Relaxed point defects in Hf3N2O3 (Cmc21)

Each is one defect in a periodic cell, named by the atoms that it adds and removes. Nearby atoms may have rearranged, and its site needn't be the most stable one. Unless it was free, the lattice is the bulk crystal's, which may come from another functional.

One interstitial He atom (HeHf30N20O30), relaxed in r2SCAN with the lattice free:
81
Lattice="0 10.4301 0 0 -0.0001 -10.5593 -10.0822 -15.6451 10.5593" pbc="T T T"
Hf -0.005 8.95 -9.858
N -0.002 3.106 -9.85
O -0.032 0.46 -9.335
Hf -0.013 2.012 -7.991
Hf -2.014 7.225 -7.99
N -2.021 2.762 -7.898
O -0.029 0.533 -6.485
O -2.016 5.748 -6.489
O -2.017 -1.962 -6.082
O -4.033 3.253 -6.082
O -0.002 3.256 -6.086
Hf -4.032 -1.461 -6.004
Hf -2.018 3.754 -6.004
Hf -0.003 8.965 -6.001
N -4.033 -3.071 -4.569
Hf -4.032 1.511 -4.572
Hf -0.001 1.51 -4.574
N -2.017 2.144 -4.569
Hf -2.018 6.726 -4.572
N -0.001 7.355 -4.57
O -6.054 -5.642 -4.048
O -4.031 -0.426 -4.049
O -2.018 4.789 -4.049
Hf -6.051 -7.194 -2.71
Hf -4.033 -1.977 -2.71
Hf -2.016 3.238 -2.71
N -6.05 -2.723 -2.618
N -2.016 -2.723 -2.618
N -4.033 2.492 -2.618
N 0.001 2.492 -2.618
O -8.066 -10.933 -1.209
O -6.054 -5.715 -1.212
O -4.031 -0.499 -1.21
O -2.018 4.716 -1.21
O -6.049 -8.439 -0.805
O -8.066 -3.226 -0.799
O -4.032 -3.221 -0.807
O -2.017 1.994 -0.807
O -0.001 7.206 -0.805
Hf -8.066 -8.936 -0.726
Hf -6.048 -3.72 -0.726
Hf -4.032 1.495 -0.728
Hf -0.002 1.495 -0.726
Hf -2.017 6.71 -0.728
Hf -8.066 -11.912 0.71
N -8.066 -7.327 0.705
Hf -6.045 -6.695 0.701
N -6.047 -2.109 0.709
N -2.017 -2.112 0.707
Hf -4.031 -1.476 0.705
N -4.033 3.103 0.707
Hf -2.018 3.739 0.705
O -8.066 -9.973 1.23
O -6.017 -4.755 1.225
O -4.033 0.459 1.23
O -2.016 5.674 1.23
Hf -8.066 -8.423 2.568
Hf -6.036 -3.203 2.569
Hf -4.035 2.01 2.57
N -10.081 -7.67 2.661
N -6.05 -7.67 2.661
He -8.066 -5.315 2.662
N -8.066 -2.464 2.661
N -4.029 -2.453 2.661
O -8.066 -9.9 4.068
O -6.02 -4.682 4.074
O -4.033 0.533 4.07
Hf -8.066 -11.897 4.548
O -8.066 -7.178 4.482
O -6.047 -1.959 4.473
Hf -6.046 -6.68 4.558
Hf -8.066 -8.921 5.985
N -6.048 -8.29 5.989
Hf -6.048 -3.705 5.985
N -8.066 -3.076 5.984
O -8.066 -10.859 6.508
O -10.077 -5.642 6.511
Hf -8.066 -12.407 7.848
Hf -10.081 -7.194 7.849
N -8.066 -7.943 7.941
O -10.078 -5.715 9.347
